Relaxed structures: Fm-3m Pt(111) on C2/m In2Ge2O7(110)

12 cells of Pt(111) on 3 of In2Ge2O7(110), with [10-1] along [1-10]; the film is strained by +3.7% and −2.6% in the plane and −0.6% along its normal. The learned potential PET-MAD placed the film on the substrate, for up to three pairs of terminations. DFT then relaxed up to 6 Å on each side of the interface, with the rest of the substrate held and the rest of the film rigid, and the same atoms of each slab alone.

The interface (Ge24In24O84Pt72), relaxed in r2SCAN+rVV10:
204
Lattice="-0.714 5.485 0 -14.8155 0 0 0 0 48" pbc="T T F"
O -14.989 2.613 7.298
O -10.051 2.613 7.298
O -5.112 2.613 7.298
O -11.846 0.142 7.557
O -6.907 0.142 7.557
O -1.969 0.142 7.557
In -13.558 3.894 8.079
In -8.619 3.894 8.079
In -3.681 3.894 8.079
Ge -11.021 1.515 8.278
Ge -6.083 1.515 8.278
Ge -1.144 1.515 8.278
O -12.19 2.593 9.103
O -7.251 2.593 9.103
O -2.313 2.593 9.103
O -14.847 0.961 9.514
O -9.908 0.961 9.514
O -4.97 0.961 9.514
O -14.202 4.074 10.051
O -9.264 4.074 10.051
O -4.325 4.074 10.051
Ge -15.125 5.358 10.802
Ge -10.187 5.358 10.802
Ge -5.248 5.358 10.802
In -12.749 2.867 11.174
In -7.81 2.867 11.174
In -2.872 2.867 11.174
O -11.592 4.682 11.601
O -6.653 4.682 11.601
O -1.715 4.682 11.601
O -13.474 0.969 11.801
O -8.535 0.969 11.801
O -3.597 0.969 11.801
O -11.312 2.071 12.686
O -6.374 2.071 12.686
O -1.435 2.071 12.686
O -13.949 3.906 12.67
O -9.011 3.906 12.67
O -4.072 3.906 12.67
In -12.019 0.142 13.212
In -7.081 0.142 13.212
In -2.142 0.142 13.212
Ge -10.341 3.225 13.588
Ge -5.402 3.225 13.588
Ge -0.464 3.225 13.588
O -11.312 4.422 14.431
O -6.374 4.422 14.431
O -1.435 4.422 14.431
O -14.488 2.309 14.821
O -9.55 2.309 14.821
O -4.611 2.309 14.821
O -12.726 0.197 15.211
O -7.787 0.197 15.211
O -2.849 0.197 15.211
Ge -13.697 1.394 16.054
Ge -8.759 1.394 16.054
Ge -3.82 1.394 16.054
In -12.019 4.477 16.43
In -7.081 4.477 16.43
In -2.142 4.477 16.43
O -10.089 0.713 16.972
O -5.151 0.713 16.972
O -0.212 0.713 16.972
O -12.726 2.547 16.956
O -7.787 2.547 16.956
O -2.849 2.547 16.956
O -12.521 0.009 17.92
O -7.582 0.009 17.92
O -2.644 0.009 17.92
O -10.598 3.659 17.936
O -5.66 3.659 17.936
O -0.721 3.659 17.936
In -11.305 1.73 18.462
In -6.367 1.73 18.462
In -1.428 1.73 18.462
Ge -14.565 4.813 18.838
Ge -9.627 4.813 18.838
Ge -4.688 4.813 18.838
O -14.823 0.525 19.681
O -9.884 0.525 19.681
O -4.946 0.525 19.681
O -13.774 3.897 20.071
O -8.836 3.897 20.071
O -3.897 3.897 20.071
O -12.012 1.784 20.461
O -7.073 1.784 20.461
O -2.135 1.784 20.461
Ge -12.983 2.982 21.304
Ge -8.045 2.982 21.304
Ge -3.106 2.982 21.304
In -10.591 0.58 21.68
In -5.652 0.58 21.68
In -0.714 0.58 21.68
O -14.313 2.301 22.222
O -9.375 2.301 22.222
O -4.437 2.301 22.222
O -12.012 4.135 22.206
O -7.073 4.135 22.206
O -2.135 4.135 22.206
O -6.912 1.68 23.061
O -14.817 5.238 23.072
O -11.787 1.577 23.207
O -4.959 5.28 23.162
O -1.899 1.519 23.288
O -9.872 5.263 23.284
In -10.604 3.317 23.737
In -5.636 3.342 23.681
In -0.655 3.298 23.668
Ge -13.12 0.82 24.059
Ge -3.318 0.927 24.141
Ge -8.185 1.014 24.065
O -4.297 2.15 24.947
O -9.137 2.195 24.938
O -14.05 1.975 24.977
O -13.106 5.032 24.993
O -7.084 0.468 25.302
O -3.547 5.306 25.423
O -1.359 3.319 25.612
O -6.424 3.554 25.676
O -11.166 3.387 25.799
Ge -2.421 4.458 26.413
Ge -12.266 4.582 26.437
Ge -7.267 4.853 26.502
In -14.836 2.146 26.938
In -9.702 2.342 27.011
In -5.178 2.415 26.955
O -10.736 0.405 27.244
O -0.64 0.06 27.257
O -8.689 4.304 27.337
O -5.383 0.356 27.382
O -3.367 3.377 27.412
O -13.518 3.826 27.386
Pt -8.291 1.79 29.338
Pt -10.517 0.193 29.386
Pt -13.081 1.309 29.423
Pt -0.811 2.372 29.45
Pt -10.87 2.906 29.441
Pt -6.043 3.362 29.41
Pt -13.429 4.029 29.441
Pt -8.651 4.53 29.428
Pt -1.13 5.157 29.393
Pt -5.669 0.637 29.5
Pt -2.967 0.671 29.519
Pt -3.339 3.428 29.497
Pt -9.024 0.256 31.667
Pt -11.586 1.283 31.744
Pt -6.797 2.018 31.699
Pt -9.356 3.007 31.748
Pt -11.953 4.03 31.727
Pt -4.54 4.079 31.74
Pt -7.139 4.77 31.719
Pt -14.532 5.02 31.694
Pt -1.55 0.518 31.782
Pt -4.189 1.332 31.768
Pt -14.16 2.286 31.784
Pt -1.954 3.26 31.765
Pt -7.469 0.613 33.969
Pt -14.849 0.675 33.99
Pt -10.019 1.532 33.978
Pt -2.639 1.621 33.996
Pt -12.6 2.488 34
Pt -5.236 2.488 33.981
Pt -15.224 3.428 33.998
Pt -7.801 3.361 33.974
Pt -10.402 4.287 33.99
Pt -3.017 4.366 34.012
Pt -13 5.224 33.987
Pt -5.61 5.229 33.977
Pt -10.704 0.073 36.22
Pt -3.296 0.073 36.22
Pt -13.292 0.988 36.22
Pt -5.884 0.988 36.22
Pt -8.473 1.902 36.22
Pt -1.065 1.902 36.22
Pt -11.061 2.816 36.22
Pt -3.653 2.816 36.22
Pt -13.649 3.73 36.22
Pt -6.241 3.73 36.22
Pt -8.83 4.644 36.22
Pt -1.422 4.644 36.22
Pt -9.121 0.419 38.45
Pt -1.714 0.419 38.45
Pt -11.71 1.333 38.45
Pt -4.302 1.333 38.45
Pt -14.298 2.247 38.45
Pt -6.89 2.247 38.45
Pt -9.479 3.162 38.45
Pt -2.071 3.162 38.45
Pt -12.067 4.076 38.45
Pt -4.659 4.076 38.45
Pt -14.655 4.99 38.45
Pt -7.247 4.99 38.45
Pt -7.544 0.771 40.716
Pt -0.136 0.771 40.716
Pt -10.132 1.685 40.716
Pt -2.724 1.685 40.716
Pt -12.72 2.599 40.716
Pt -5.313 2.599 40.716
Pt -7.901 3.514 40.716
Pt -0.493 3.514 40.716
Pt -10.489 4.428 40.716
Pt -3.081 4.428 40.716
Pt -13.077 5.342 40.716
Pt -5.67 5.342 40.716

The strained slab of Fm-3m Pt(111) alone (Pt72), relaxed in r2SCAN+rVV10:
72
Lattice="-0.714 5.485 0 -14.8155 0 0 0 0 25.6" pbc="T T F"
Pt -10.554 0.012 7.189
Pt -3.149 0 7.191
Pt -13.14 0.927 7.189
Pt -5.739 0.915 7.19
Pt -8.325 1.834 7.19
Pt -0.916 1.83 7.194
Pt -3.508 2.742 7.193
Pt -10.91 2.755 7.188
Pt -13.497 3.669 7.189
Pt -6.097 3.659 7.19
Pt -8.683 4.576 7.188
Pt -1.275 4.573 7.193
Pt -8.986 0.344 9.458
Pt -1.582 0.342 9.458
Pt -11.573 1.262 9.457
Pt -4.171 1.252 9.459
Pt -14.162 2.177 9.456
Pt -6.756 2.168 9.457
Pt -9.343 3.086 9.46
Pt -1.938 3.084 9.457
Pt -11.93 4.005 9.458
Pt -4.528 3.994 9.461
Pt -14.52 4.919 9.456
Pt -7.115 4.912 9.46
Pt -14.826 0.689 11.685
Pt -7.42 0.687 11.688
Pt -10.008 1.602 11.688
Pt -2.6 1.603 11.687
Pt -12.596 2.517 11.686
Pt -5.189 2.513 11.688
Pt -15.183 3.432 11.685
Pt -7.774 3.429 11.688
Pt -10.364 4.345 11.688
Pt -2.954 4.345 11.687
Pt -12.951 5.26 11.686
Pt -5.543 5.256 11.687
Pt -10.663 0.124 13.917
Pt -3.256 0.124 13.917
Pt -13.252 1.038 13.917
Pt -5.844 1.038 13.917
Pt -8.432 1.952 13.917
Pt -1.024 1.952 13.917
Pt -11.02 2.866 13.917
Pt -3.613 2.866 13.917
Pt -13.609 3.78 13.917
Pt -6.201 3.78 13.917
Pt -8.789 4.694 13.917
Pt -1.381 4.694 13.917
Pt -9.081 0.469 16.147
Pt -1.673 0.469 16.147
Pt -11.669 1.383 16.147
Pt -4.262 1.383 16.147
Pt -14.258 2.298 16.147
Pt -6.85 2.298 16.147
Pt -9.438 3.212 16.147
Pt -2.03 3.212 16.147
Pt -12.026 4.126 16.147
Pt -4.619 4.126 16.147
Pt -14.615 5.04 16.147
Pt -7.207 5.04 16.147
Pt -14.911 0.822 18.413
Pt -7.504 0.822 18.413
Pt -10.092 1.736 18.413
Pt -2.684 1.736 18.413
Pt -12.68 2.65 18.413
Pt -5.272 2.65 18.413
Pt -15.268 3.564 18.413
Pt -7.861 3.564 18.413
Pt -10.449 4.478 18.413
Pt -3.041 4.478 18.413
Pt -13.037 5.392 18.413
Pt -5.629 5.392 18.413
